Relaxed surfaces of Co7Pt6 (R-3m)

Miller indices refer to the conventional cell with roughly a = 4.8 Å, c = 26.2 Å. A slab's termination, or an adsorbate's site, needn't be the most stable one. Unless it was free, the lattice is the bulk crystal's, which may come from another functional.

A (0001) slab (7 Co and 6 Pt atoms, net moment 16.1 μB), relaxed in RPBE with the first 6 atoms held:
13
Lattice="4.8198 0 0 -2.4099 4.1741 0 0 0 21.3502" pbc="T T F"
Co 1.201 0.693 5.943
Co 3.619 0.693 5.943
Co 2.41 2.787 5.943
Pt 0 2.783 6.846
Pt 2.41 1.391 8.168
Pt 0 0 8.317
Pt 0 2.783 9.473
Co 1.202 0.694 10.62
Co 3.618 0.694 10.62
Co 2.41 2.786 10.62
Pt 0 2.783 12.222
Co 0 0 12.623
Pt 2.41 1.391 12.776

A (0001) slab with O added as an adsorbate (21 Co, 1 O and 18 Pt atoms, net moment 46.9 μB), relaxed in RPBE with the first 21 atoms held:
40
Lattice="0 8.3481 0 -7.2297 4.1741 0 0 0 21.3502" pbc="T T F"
Pt -2.41 1.391 6.058
Pt -4.82 5.565 6.058
Pt 0 5.565 6.058
Co 0 0 6.226
Co -2.41 4.174 6.226
Co -4.82 8.348 6.226
Pt -4.82 2.783 6.573
Pt 0 2.783 6.573
Pt -2.41 6.957 6.573
Co -1.213 0.7 8.226
Co -2.41 2.774 8.226
Co -6.017 4.874 8.226
Co -3.623 4.874 8.226
Co -1.197 4.874 8.226
Co -4.82 6.948 8.226
Co 0 6.948 8.226
Co -6.033 9.048 8.226
Co -3.607 9.048 8.226
Pt -4.82 2.783 9.312
Pt 0 2.783 9.312
Pt -2.41 6.957 9.312
Pt 0 0 10.52
Pt -2.41 4.174 10.542
Pt -4.82 8.348 10.52
Pt -2.41 1.403 10.597
Pt -4.81 5.56 10.597
Pt -0.01 5.56 10.597
Pt -7.227 6.955 11.971
Pt -2.41 6.96 11.971
Pt -4.823 11.129 11.971
Co -6.037 4.874 12.843
Co -4.83 6.965 12.843
Co -6.013 9.048 12.843
Co -3.617 9.031 12.843
Co -1.203 9.031 12.843
Co -7.22 11.139 12.843
Co -2.41 2.726 12.956
Co -3.664 4.898 12.956
Co -1.156 4.898 12.956
O -2.409 4.173 14.149

A (0001) slab (21 Co and 18 Pt atoms, net moment 47 μB), relaxed in RPBE with the first 21 atoms held:
39
Lattice="0 8.3481 0 -7.2297 4.1741 0 0 0 21.3502" pbc="T T F"
Pt -2.41 1.391 6.058
Pt -4.82 5.565 6.058
Pt 0 5.565 6.058
Co 0 0 6.226
Co -2.41 4.174 6.226
Co -4.82 8.348 6.226
Pt -4.82 2.783 6.573
Pt 0 2.783 6.573
Pt -2.41 6.957 6.573
Co -1.213 0.7 8.226
Co -2.41 2.774 8.226
Co -6.017 4.874 8.226
Co -3.623 4.874 8.226
Co -1.197 4.874 8.226
Co -4.82 6.948 8.226
Co 0 6.948 8.226
Co -6.033 9.048 8.226
Co -3.607 9.048 8.226
Pt -4.82 2.783 9.312
Pt 0 2.783 9.312
Pt -2.41 6.957 9.312
Pt 0 0 10.532
Pt -2.41 4.174 10.539
Pt -4.82 8.348 10.532
Pt -2.41 1.392 10.58
Pt -4.82 5.565 10.58
Pt 0 5.565 10.58
Pt -4.817 2.784 11.982
Pt -0.003 2.784 11.982
Pt -2.41 6.954 11.982
Co -2.41 2.783 12.863
Co -6.026 4.871 12.861
Co -3.614 4.869 12.863
Co -1.205 4.869 12.863
Co -4.822 6.957 12.861
Co -6.023 9.045 12.861
Co -3.614 9.042 12.861
Co -1.205 9.042 12.861
Co -7.228 11.131 12.861

A (11-20) slab (35 Co and 30 Pt atoms, net moment 81.9 μB), relaxed in r2SCAN:
65
Lattice="8.2332 0 0 2.7444 8.6761 0 0 0 26.1139" pbc="T T F"
Co 7.72 6.705 7.246
Co 3.228 6.81 7.266
Co 5.486 2.022 8.246
Co 5.457 6.614 8.153
Pt 4.077 4.366 8.341
Pt 1.393 2.993 8.388
Pt 6.846 4.439 8.356
Pt 9.608 5.542 8.409
Pt 9.565 8.287 8.441
Co 6.872 8.651 8.368
Pt 1.397 0.269 8.469
Co 3.426 1.976 9.325
Co 7.562 1.958 9.267
Co 7.506 6.704 9.549
Co 3.456 6.665 9.563
Co 1.386 1.966 10.648
Pt 5.497 3.059 10.583
Pt 5.478 0.36 10.75
Pt 8.244 4.27 10.692
Pt 2.747 4.403 10.738
Co 9.592 6.694 10.733
Co 2.75 8.672 10.7
Pt 5.483 5.602 10.759
Pt 5.516 8.299 10.773
Co 3.451 1.997 11.76
Co 7.525 1.992 11.761
Co 3.428 6.691 11.937
Co 7.545 6.676 11.911
Co 5.494 2.006 12.985
Pt 1.381 3.061 12.999
Pt 6.862 4.392 13.039
Co 4.117 0 13.057
Pt 1.356 0.361 13.059
Pt 4.116 4.284 13.075
Pt 9.597 5.615 13.115
Co 5.484 6.67 13.129
Pt 9.621 8.315 13.055
Co 3.432 2 14.203
Co 7.549 1.986 14.177
Co 3.452 6.684 14.353
Co 7.527 6.679 14.354
Pt 5.462 0.377 15.341
Co 8.228 0.004 15.414
Co 1.385 1.982 15.381
Pt 5.495 3.074 15.354
Pt 8.231 4.273 15.376
Pt 2.734 4.406 15.422
Pt 5.499 8.316 15.364
Pt 5.481 5.617 15.531
Co 9.591 6.71 15.466
Co 3.472 1.972 16.565
Co 7.522 2.011 16.551
Co 3.415 6.718 16.847
Co 7.551 6.7 16.789
Pt 9.58 8.407 17.645
Co 4.105 0.025 17.746
Pt 1.412 0.39 17.673
Pt 1.369 3.134 17.705
Pt 9.584 5.683 17.726
Pt 4.132 4.237 17.758
Pt 6.901 4.31 17.773
Co 5.491 6.654 17.868
Co 5.52 2.062 17.961
Co 7.75 1.866 18.848
Co 3.258 1.971 18.868

A (01-12) slab (21 Co and 18 Pt atoms, net moment 49.2 μB), relaxed in r2SCAN:
39
Lattice="4.7534 0 0 0 9.0998 0 0 0 24.6506" pbc="T T F"
Co 1.22 4.934 7.19
Co 3.533 4.934 7.19
Pt 0 2.642 7.306
Pt 2.377 7.269 7.469
Co 0 8.916 7.534
Pt 2.377 0.816 7.868
Co 0 6.614 8.374
Pt 2.377 3.217 8.764
Co 0 4.341 9.155
Co 1.189 8.355 9.571
Co 3.564 8.355 9.571
Pt 0 1.576 9.746
Pt 2.377 5.767 9.711
Pt 2.377 1.31 11.054
Co 1.182 3.666 11.091
Co 3.571 3.666 11.091
Pt 0 6.136 11.135
Co 2.377 7.7 11.547
Pt 0 8.722 11.896
Co 2.377 5.375 12.325
Pt 0 2.028 12.755
Co 2.377 3.05 13.104
Pt 0 4.615 13.515
Pt 2.377 0.341 13.597
Co 1.182 7.084 13.56
Co 3.571 7.084 13.56
Pt 0 0.075 14.904
Pt 2.377 4.984 14.94
Co 1.189 2.395 15.08
Co 3.564 2.395 15.08
Co 0 6.41 15.496
Pt 2.377 7.534 15.887
Co 0 4.137 16.277
Pt 2.377 0.835 16.782
Co 0 1.834 17.117
Pt 2.377 3.482 17.181
Pt 0 8.109 17.345
Co 1.22 5.817 17.46
Co 3.533 5.817 17.46

A (1 0 -1 10) slab (35 Co and 30 Pt atoms, net moment 81.8 μB), relaxed in r2SCAN with the first 21 atoms held:
65
Lattice="4.7534 0 0 0 16.2347 0 0 0 25.0022" pbc="T T F"
Pt 2.377 5.989 10.477
Co 1.183 1.834 10.623
Co 3.57 1.834 10.623
Pt 0 13.948 10.726
Co 2.377 10.336 11.292
Co 0 6.959 11.51
Co 2.377 3.581 11.728
Pt 0 16.204 12.293
Co 1.183 12.084 12.397
Co 3.57 12.084 12.397
Pt 2.377 7.929 12.543
Pt 0 3 12.635
Pt 2.377 14.397 12.584
Pt 0 9.468 12.677
Co 1.194 5.314 12.823
Co 3.56 5.314 12.823
Pt 2.377 1.193 12.926
Co 0 13.816 13.492
Co 2.377 10.438 13.71
Co 0 7.061 13.928
Pt 2.377 3.449 14.493
Co 0 0.242 7.306
Co 2.377 12.715 7.442
Co 1.21 5.077 8.123
Co 3.544 5.077 8.123
Pt 0 9.179 8.091
Pt 2.377 0.977 8.238
Pt 2.377 7.571 8.185
Pt 0 12.383 8.182
Co 1.203 14.612 8.347
Co 3.551 14.612 8.347
Pt 0 2.601 8.375
Pt 2.377 10.405 8.582
Co 0 6.835 9.021
Co 2.377 3.414 9.258
Co 0 0.076 9.573
Pt 2.377 12.699 10.086
Co 1.191 8.582 10.241
Co 3.563 8.582 10.241
Pt 0 4.481 10.401
Pt 0 10.942 10.357
Pt 2.377 15.718 10.429
Co 1.198 15.602 14.592
Co 3.555 15.602 14.592
Pt 0 1.679 14.798
Pt 0 11.339 14.756
Pt 2.377 12.852 14.779
Pt 2.377 6.445 14.857
Co 1.188 8.807 14.984
Co 3.566 8.807 14.984
Pt 0 4.706 15.124
Co 2.377 1.045 15.928
Co 0 13.913 15.915
Co 2.377 10.54 16.206
Pt 0 7.015 16.634
Pt 0 0.038 16.824
Co 1.164 2.895 16.781
Co 3.59 2.895 16.781
Pt 2.377 14.706 16.763
Pt 2.377 5.123 17.095
Pt 2.377 8.206 17.142
Pt 0 9.803 17.056
Co 1.168 12.29 17.088
Co 3.586 12.29 17.088
Co 0 4.734 17.797

A (0 1 -1 11) slab (35 Co and 30 Pt atoms, net moment 82.2 μB), relaxed in r2SCAN:
65
Lattice="4.7534 0 0 2.3767 17.41 0 0 0 24.4537" pbc="T T F"
Co 2.354 12.196 7.207
Pt 4.737 12.524 7.942
Pt 2.387 7.355 8.011
Pt 4.75 15.672 7.972
Pt 2.376 17.319 8.135
Co 1.145 2.407 8.204
Co 3.606 2.413 8.199
Co 4.758 6.073 8.19
Co 3.573 10.297 8.169
Co 5.965 10.277 8.154
Pt 2.372 14.488 8.507
Pt 2.379 4.72 8.625
Co 2.377 0.598 8.966
Co 4.762 8.396 9.016
Pt 2.37 12.05 9.795
Pt 4.757 4.033 9.891
Pt 2.396 8.975 10.052
Co 2.379 2.65 10.244
Co 1.185 6.631 10.212
Co 3.571 6.625 10.213
Pt 4.751 13.836 10.19
Co 3.571 16.217 10.159
Co 5.936 16.216 10.16
Pt 4.75 10.821 10.525
Pt 4.755 1.307 10.552
Co 2.376 14.39 11.169
Co 2.38 4.876 11.285
Pt 4.757 8.4 11.822
Pt 2.377 0.497 11.883
Pt 4.758 5.405 12.223
Pt 2.372 10.265 12.231
Co 3.557 12.602 12.165
Co 5.937 12.6 12.164
Co 2.377 16.54 12.227
Co 1.193 3.07 12.29
Co 3.573 3.068 12.288
Pt 2.373 7.269 12.632
Pt 4.753 15.173 12.571
Co 4.75 10.794 13.169
Co 4.755 1.279 13.285
Pt 2.38 4.849 13.929
Pt 2.375 14.363 13.901
Co 3.559 9.044 14.241
Co 5.945 9.039 14.242
Co 4.751 13.02 14.21
Pt 2.379 1.834 14.263
Co 3.571 16.863 14.294
Co 5.935 16.863 14.295
Pt 4.734 6.694 14.402
Pt 2.373 11.637 14.563
Pt 4.76 3.62 14.658
Co 2.368 7.274 15.438
Co 4.754 15.072 15.488
Pt 4.751 10.949 15.829
Pt 4.758 1.182 15.947
Co 5.985 13.262 16.25
Co 1.165 5.393 16.3
Co 3.557 5.373 16.284
Co 2.372 9.597 16.263
Co 3.524 13.257 16.255
Pt 2.377 15.761 16.319
Pt 4.743 8.315 16.443
Pt 2.393 3.145 16.511
Pt 4.757 17.408 16.482
Co 4.776 3.474 17.246

A (10-17) slab (28 Co and 24 Pt atoms, net moment 65.4 μB), relaxed in r2SCAN:
52
Lattice="4.7534 0 0 -2.3767 12.9436 0 0 0 24.8642" pbc="T T F"
Pt -0.001 6.17 7.444
Co -1.215 8.594 7.472
Co 1.213 8.592 7.471
Co -0.001 3.344 7.883
Pt 2.376 11.086 7.881
Pt 0.001 12.686 8.059
Co 2.377 6.701 8.238
Pt 2.376 2.705 8.566
Co 0 10.224 8.579
Pt 0.001 0.875 8.71
Co 1.194 4.833 9.276
Co 3.559 4.832 9.277
Pt 0 7.72 9.654
Pt 2.376 9.181 9.885
Co -1.195 11.735 10.085
Co 1.195 11.735 10.085
Pt 2.377 1.097 10.608
Pt 0 2.823 10.63
Co 2.376 6.48 10.602
Co 0 9.902 11.053
Co 0.001 0.324 11.438
Pt 2.378 3.945 11.504
Pt 0 5.747 11.45
Co -1.197 8.016 12.047
Co 1.196 8.017 12.048
Pt 2.377 10.652 12.275
Pt 0 12.181 12.589
Co 1.197 1.872 12.817
Co 3.557 1.872 12.817
Pt 0 4.142 13.414
Pt 2.376 5.943 13.36
Co -0.001 9.565 13.427
Co 2.377 12.93 13.812
Pt 0 7.066 14.234
Co 2.377 3.408 14.262
Pt 2.376 8.792 14.257
Co -1.182 11.098 14.779
Co 1.182 11.097 14.779
Pt 2.377 0.708 14.979
Pt 0 2.169 15.21
Co 1.195 5.056 15.588
Co 3.56 5.056 15.588
Pt -0.001 9.013 16.155
Pt 2.377 7.184 16.299
Co 2.377 12.609 16.285
Co 2.377 3.188 16.626
Pt 2.376 10.147 16.805
Co 0.001 6.545 16.981
Pt 0.001 11.746 16.983
Co 1.215 1.295 17.393
Co 3.54 1.296 17.393
Pt 0.001 3.719 17.42

A (11-26) slab (35 Co and 30 Pt atoms, net moment 81.7 μB), relaxed in r2SCAN:
65
Lattice="8.2332 0 0 2.7444 9.8929 0 0 0 24.4688" pbc="T T F"
Co 5.479 7.152 7.362
Pt 5.55 2.531 7.632
Co 7.585 1.096 7.913
Co 3.427 1.191 7.926
Co 7.589 6.413 8.038
Co 3.322 6.463 8.069
Pt 9.609 8.313 8.119
Pt 8.197 3.832 8.197
Pt 2.717 3.925 8.227
Co 6.915 8.692 8.17
Pt 4.105 9.016 8.389
Pt 5.454 4.921 8.544
Co 5.51 0.537 9.017
Co 9.556 5.866 9.195
Pt 1.378 1.604 9.34
Co 3.408 0.057 10.034
Co 7.59 0.075 10.033
Pt 4.124 2.599 10.12
Pt 5.475 7.234 10.058
Pt 6.86 2.686 10.228
Co 3.441 5.315 10.221
Co 7.497 5.29 10.182
Co 2.752 7.6 10.177
Pt 8.191 7.881 10.41
Pt 1.359 3.735 10.788
Co 4.136 9.396 11.1
Co 5.47 4.719 11.26
Pt 5.506 0.405 11.619
Pt 9.631 6.14 12.05
Co 6.186 8.792 12.146
Pt 8.238 1.457 12.234
Pt 2.739 1.584 12.235
Co 6.861 6.467 12.234
Co 10.3 8.785 12.154
Co 3.422 4.149 12.315
Co 7.536 4.142 12.322
Pt 4.091 6.794 12.419
Pt 5.472 2.636 12.85
Co 8.252 8.215 13.208
Co 1.352 3.538 13.369
Pt 4.13 9.199 13.68
Pt 5.531 5.053 14.059
Pt 4.117 0.355 14.241
Co 10.281 7.619 14.248
Pt 6.854 0.442 14.349
Co 2.737 5.334 14.292
Co 6.225 7.644 14.287
Co 3.388 2.966 14.436
Co 7.57 2.984 14.435
Pt 8.247 5.7 14.411
Pt 1.366 1.437 15.128
Co 4.166 7.068 15.274
Co 5.467 2.504 15.452
Pt 8.268 8.013 15.925
Pt 1.384 3.918 16.08
Pt 2.772 9.009 16.242
Co 6.807 4.242 16.299
Pt 4.113 4.621 16.349
Pt 5.525 9.102 16.272
Co 2.166 6.471 16.4
Co 6.133 6.521 16.431
Co 7.551 1.85 16.543
Co 3.392 1.945 16.555
Pt 5.428 0.51 16.837
Co 8.243 5.782 17.106

A (01-15) slab (28 Co and 24 Pt atoms, net moment 65.2 μB), relaxed in r2SCAN:
52
Lattice="4.7534 0 0 2.3767 11.0611 0 0 0 27.4553" pbc="T T F"
Co 3.518 7.342 7.279
Co 5.989 7.342 7.279
Pt 2.377 5.038 8.089
Pt 2.377 9.443 8.292
Pt 4.753 3.509 8.526
Co 4.753 6.067 8.691
Co 4.753 10.921 8.824
Co 4.753 8.465 8.941
Pt 4.753 0.782 9.438
Pt 2.377 2.571 9.46
Pt 2.377 7.211 9.846
Co 1.187 4.792 10.381
Co 3.566 4.792 10.381
Co 3.561 9.771 10.601
Co 5.945 9.771 10.601
Pt 4.753 2.604 11.304
Pt 4.753 7.042 11.327
Pt 2.377 0.831 11.534
Co 2.377 3.503 11.995
Co 2.377 5.939 12.142
Co 2.377 8.408 12.193
Pt 4.753 0.047 12.699
Pt 4.753 9.254 12.884
Pt 4.753 4.776 12.975
Co 1.192 2.232 13.597
Co 3.561 2.232 13.597
Co 3.569 7.123 13.858
Co 5.938 7.123 13.858
Pt 2.377 4.579 14.481
Pt 2.377 0.101 14.572
Pt 2.377 9.308 14.756
Co 4.753 0.947 15.263
Co 4.753 3.416 15.313
Co 4.753 5.852 15.46
Pt 4.753 8.524 15.922
Pt 2.377 2.313 16.129
Pt 2.377 6.751 16.151
Co 3.561 10.645 16.855
Co 5.945 10.645 16.855
Co 1.19 4.563 17.074
Co 3.564 4.563 17.074
Pt 4.753 2.144 17.609
Pt 4.753 6.784 17.996
Pt 2.377 8.573 18.018
Co 2.377 0.89 18.514
Co 4.753 9.495 18.631
Co 2.377 3.288 18.764
Pt 2.377 5.846 18.929
Pt 2.377 10.973 19.163
Pt 4.753 4.317 19.366
Co 1.141 2.013 20.176
Co 3.613 2.013 20.176

A (10-11) slab (21 Co and 18 Pt atoms, net moment 49 μB), relaxed in r2SCAN:
39
Lattice="4.7534 0 0 -2.3767 8.7839 0 0 0 26.0209" pbc="T T F"
Co 0 1.807 7.301
Pt 2.377 2.984 7.387
Pt 2.377 0.268 7.799
Pt 0 4.207 8.342
Co -1.15 6.707 8.441
Co 1.15 6.707 8.441
Co 2.377 8.761 8.876
Co 1.178 2.051 9.369
Co 3.576 2.051 9.369
Pt 2.377 4.666 9.563
Co 2.377 7.049 10.521
Pt 0 8.631 10.477
Pt 0 5.962 10.72
Pt 0 3.472 11.253
Co 2.377 2.407 11.365
Pt 0 0.787 11.611
Pt 2.377 4.867 12.32
Co -1.194 7.34 12.587
Co 1.194 7.34 12.587
Co 2.377 0.643 13.01
Co 1.182 2.73 13.434
Co 3.571 2.73 13.434
Pt 0 5.203 13.701
Pt 0 0.499 14.41
Co 0 7.663 14.656
Pt 2.377 6.598 14.768
Pt 2.377 4.109 15.301
Pt 2.377 1.439 15.544
Co 0 3.022 15.5
Pt 0 5.404 16.458
Co -1.199 8.019 16.651
Co 1.199 8.019 16.651
Co 0 1.309 17.145
Co 1.227 3.363 17.58
Co 3.527 3.363 17.58
Pt 2.377 5.863 17.678
Pt 2.377 1.018 18.221
Pt 0 7.086 18.634
Co 2.377 8.263 18.72

A (0001) slab (14 Co and 12 Pt atoms, net moment 32.5 μB), relaxed in r2SCAN with the first 12 atoms held:
26
Lattice="4.7534 0 0 -2.3767 4.1166 0 0 0 29.9381" pbc="T T F"
Pt 2.377 1.372 11.744
Pt 0 0 11.862
Pt 0 2.744 13.074
Co 1.194 0.689 14.152
Co 3.56 0.689 14.152
Co 2.377 2.738 14.152
Pt 0 2.744 15.786
Co 0 0 16.141
Pt 2.377 1.372 16.496
Co 0 1.378 18.13
Co -1.183 3.427 18.13
Co 1.183 3.427 18.13
Pt 0 0 7.308
Co 2.377 1.372 7.449
Pt 0 2.744 7.842
Co 1.193 0.689 9.443
Co 3.561 0.689 9.443
Co 2.377 2.739 9.443
Pt 0 2.744 10.541
Pt 2.377 1.372 19.252
Pt 0 0 20.412
Pt 0 2.744 20.457
Pt 2.377 1.372 21.871
Co 0 1.377 22.724
Co -1.184 3.428 22.724
Co 1.184 3.428 22.724

A (11-20) slab (35 Co and 30 Pt atoms, net moment 82.4 μB), relaxed in r2SCAN with the first 26 atoms held:
65
Lattice="8.2332 0 0 2.7444 8.6761 0 0 0 24.9204" pbc="T T F"
Co 0 0 10.68
Pt 5.489 0.355 10.68
Co 1.378 1.989 10.68
Pt 5.489 3.067 10.68
Pt 8.233 4.279 10.68
Pt 2.744 4.397 10.68
Pt 5.489 5.609 10.68
Co 9.599 6.687 10.68
Pt 5.489 8.321 10.68
Co 3.427 1.989 11.863
Co 7.544 1.989 11.874
Co 3.433 6.687 11.874
Co 7.55 6.687 11.863
Co 4.117 0 13.057
Pt 1.372 0.355 13.057
Co 5.495 1.989 13.057
Pt 1.372 3.067 13.057
Pt 4.117 4.279 13.057
Pt 6.861 4.397 13.057
Pt 9.605 5.609 13.057
Co 5.483 6.687 13.057
Pt 9.605 8.321 13.057
Co 7.544 1.989 14.24
Co 3.433 6.687 14.24
Co 3.427 1.989 14.251
Co 7.55 6.687 14.251
Co 7.742 1.846 7.189
Co 3.255 1.944 7.184
Co 7.722 6.732 7.184
Co 3.236 6.83 7.189
Co 5.508 2.083 8.107
Co 5.469 6.593 8.107
Pt 4.076 4.289 8.241
Pt 6.901 4.387 8.241
Co 4.117 0 8.28
Pt 1.414 0.312 8.308
Pt 9.564 8.364 8.308
Pt 1.369 3.069 8.365
Pt 9.609 5.608 8.365
Co 3.473 1.99 9.493
Co 7.501 1.989 9.489
Co 3.477 6.687 9.489
Co 7.505 6.686 9.493
Pt 5.468 0.369 15.309
Pt 5.509 8.307 15.309
Co 0 0 15.405
Co 1.393 1.978 15.414
Pt 5.508 3.059 15.414
Pt 8.25 4.25 15.377
Pt 2.727 4.426 15.377
Pt 5.47 5.617 15.414
Co 9.584 6.698 15.414
Co 3.446 1.987 16.712
Co 7.532 6.689 16.712
Co 7.597 1.995 16.801
Co 3.381 6.681 16.801
Pt 1.419 0.342 17.541
Pt 9.559 8.335 17.541
Co 4.117 0 17.61
Pt 1.43 3.056 17.67
Pt 4.126 4.295 17.672
Pt 6.851 4.381 17.672
Pt 9.547 5.62 17.67
Co 5.525 2.034 17.787
Co 5.453 6.642 17.787

A (1 0 -1 10) slab (35 Co and 30 Pt atoms, net moment 81.8 μB), relaxed in r2SCAN with the first 26 atoms held:
65
Lattice="4.7534 0 0 0 16.2347 0 0 0 24.654" pbc="T T F"
Pt 2.377 1.124 10.311
Co 1.194 13.238 10.415
Co 3.56 13.238 10.415
Pt 0 9.084 10.561
Pt 0 15.551 10.602
Pt 2.377 4.155 10.653
Pt 2.377 10.623 10.694
Co 1.183 6.468 10.84
Co 3.57 6.468 10.84
Pt 0 2.347 10.944
Co 2.377 14.97 11.51
Co 0 11.593 11.728
Co 2.377 8.215 11.945
Pt 0 4.604 12.511
Co 1.183 0.483 12.615
Co 3.57 0.483 12.615
Pt 2.377 2.796 12.802
Pt 2.377 12.563 12.761
Pt 0 7.634 12.853
Pt 0 14.102 12.894
Co 1.194 9.948 13.04
Co 3.56 9.948 13.04
Pt 2.377 5.827 13.144
Co 0 2.215 13.71
Co 2.377 15.072 13.928
Co 0 11.695 14.145
Co 2.377 7.807 7.248
Co 0 4.854 7.483
Co 2.377 1.127 7.66
Co 1.195 9.718 8.238
Co 3.559 9.718 8.238
Pt 0 13.832 8.279
Pt 0 0.77 8.421
Pt 2.377 5.57 8.394
Pt 2.377 12.202 8.38
Pt 0 7.242 8.451
Co 1.202 3.011 8.576
Co 3.551 3.011 8.576
Pt 2.377 15.061 8.792
Co 0 11.469 9.212
Co 2.377 8.111 9.536
Co 0 4.722 9.764
Pt 2.377 8.075 14.69
Co 1.199 4.003 14.808
Co 3.554 4.003 14.808
Pt 2.377 1.261 15
Pt 0 6.317 15.008
Pt 2.377 11.099 15.037
Pt 0 15.979 14.971
Co 1.19 13.445 15.205
Co 3.563 13.445 15.205
Pt 0 9.331 15.42
Co 0 2.321 16.136
Co 2.377 5.679 16.148
Co 2.377 15.172 16.428
Pt 0 11.652 16.795
Pt 2.377 3.122 16.982
Co 1.163 7.518 16.992
Co 3.59 7.518 16.992
Pt 0 4.699 17.051
Pt 2.377 9.695 17.167
Co 1.167 0.691 17.306
Co 3.586 0.691 17.306
Pt 2.377 12.804 17.348
Pt 0 14.443 17.274

A (11-23) slab (35 Co and 30 Pt atoms, net moment 82.3 μB), relaxed in r2SCAN with the first 25 atoms held:
65
Lattice="8.2332 0 0 -1.3722 8.9957 0 0 0 25.2496" pbc="T T F"
Pt 4.117 2.243 10.626
Pt 6.861 2.357 10.658
Pt 1.372 3.526 10.978
Co 2.055 8.715 11.173
Co 6.172 8.718 11.163
Co 5.483 4.566 11.263
Pt 1.372 6.142 11.695
Co 6.861 6.484 11.788
Pt 4.117 6.826 11.882
Co 0.006 8.402 12.314
Co 3.433 4.253 12.404
Co 7.55 4.25 12.414
Pt 5.489 0.446 12.599
Pt 0 1.615 12.919
Pt 2.744 1.729 12.95
Pt 5.489 2.898 13.27
Co 2.055 8.09 13.455
Co 6.172 8.087 13.465
Co 1.366 3.938 13.555
Pt 5.489 5.514 13.987
Co 2.744 5.856 14.081
Pt 0 6.198 14.174
Co 4.123 7.774 14.606
Co 3.433 3.622 14.706
Co 7.55 3.625 14.696
Pt 1.313 7.278 7.391
Co 6.787 7.741 7.38
Pt 4.102 8.032 7.609
Co 1.366 0.7 7.749
Co 3.52 5.544 7.802
Co -0.742 5.559 7.857
Pt 5.512 1.648 8.129
Pt -0.011 2.915 8.377
Pt 2.758 2.975 8.391
Co 3.438 0.38 8.693
Pt 5.505 4.122 8.672
Co 7.546 0.4 8.814
Co 1.372 5.093 8.778
Pt 5.509 6.693 9.482
Co 2.695 7.075 9.532
Pt -0.035 7.429 9.723
Co 5.486 0.011 10.04
Co -0.661 4.874 10.099
Co 3.43 4.869 10.084
Pt 1.398 1.069 10.301
Pt -0.002 8.799 14.875
Pt 4.096 0.973 15.184
Pt 6.862 1.116 15.204
Pt 1.401 2.29 15.493
Co 2.006 7.394 15.74
Co 6.204 7.426 15.73
Co 5.482 3.373 15.818
Pt 1.289 4.856 16.425
Co 6.873 5.233 16.412
Pt 4.093 5.578 16.431
Co 7.566 2.929 17.026
Co 3.404 3.029 17.033
Co 0.015 7.133 17.116
Pt 4.088 8.241 17.137
Pt -0.041 0.287 17.445
Pt 2.764 0.352 17.47
Pt 5.457 1.764 17.654
Co 1.36 2.419 18.034
Co 2.244 6.739 17.957
Co 5.972 6.822 17.956
